Relaxed crystal structures

Th2PtC2 (I4/mmm), relaxed in r2SCAN:
{"group": "I4/mmm", "cell": {"a": 3.772, "c": 12.885}, "sites": [["Th", "4e", 0, 0, 0.3503], ["Pt", "2a", 0, 0, 0], ["C", "4e", 0, 0, 0.164]]}

Th2PtC2 (I4/mmm), relaxed in PBE:
{"group": "I4/mmm", "cell": {"a": 3.771, "c": 12.908}, "sites": [["Th", "4e", 0, 0, 0.3501], ["Pt", "2a", 0, 0, 0], ["C", "4e", 0, 0, 0.1636]]}

ThOs3C (Pm-3m), relaxed in r2SCAN:
{"group": "Pm-3m", "cell": {"a": 4.242}, "sites": [["Th", "1a", 0, 0, 0], ["Os", "3c", 0, 0.5, 0.5], ["C", "1b", 0.5, 0.5, 0.5]]}

ThRuC (P42/mmc), relaxed in PBE:
{"group": "P4_2/mmc", "cell": {"a": 3.903, "c": 7.121}, "sites": [["Th", "2e", 0, 0, 0.25], ["Ru", "2b", 0.5, 0.5, 0], ["C", "2c", 0, 0.5, 0]]}

ThB2C (Pmma), relaxed in PBE:
{"group": "Pmma", "cell": {"a": 6.221, "b": 3.795, "c": 4.186}, "sites": [["Th", "2e", 0.25, 0, 0.7091], ["B", "4j", 0.094, 0.5, 0.1671], ["C", "2d", 0, 0.5, 0.5]]}

ThIrC (P42/mmc), relaxed in PBE:
{"group": "P4_2/mmc", "cell": {"a": 3.871, "c": 7.346}, "sites": [["Th", "2e", 0, 0, 0.25], ["Ir", "2b", 0.5, 0.5, 0], ["C", "2c", 0, 0.5, 0]]}

ThBC (Cmcm), relaxed in PBE:
{"group": "Cmcm", "cell": {"a": 3.883, "b": 12.697, "c": 3.547}, "sites": [["Th", "4c", 0, 0.1411, 0.25], ["B", "4c", 0, 0.462, 0.25], ["C", "4c", 0, 0.3404, 0.25]]}

ThTc3C (Pm-3m), relaxed in r2SCAN:
{"group": "Pm-3m", "cell": {"a": 4.245}, "sites": [["Th", "1a", 0, 0, 0], ["Tc", "3c", 0, 0.5, 0.5], ["C", "1b", 0.5, 0.5, 0.5]]}
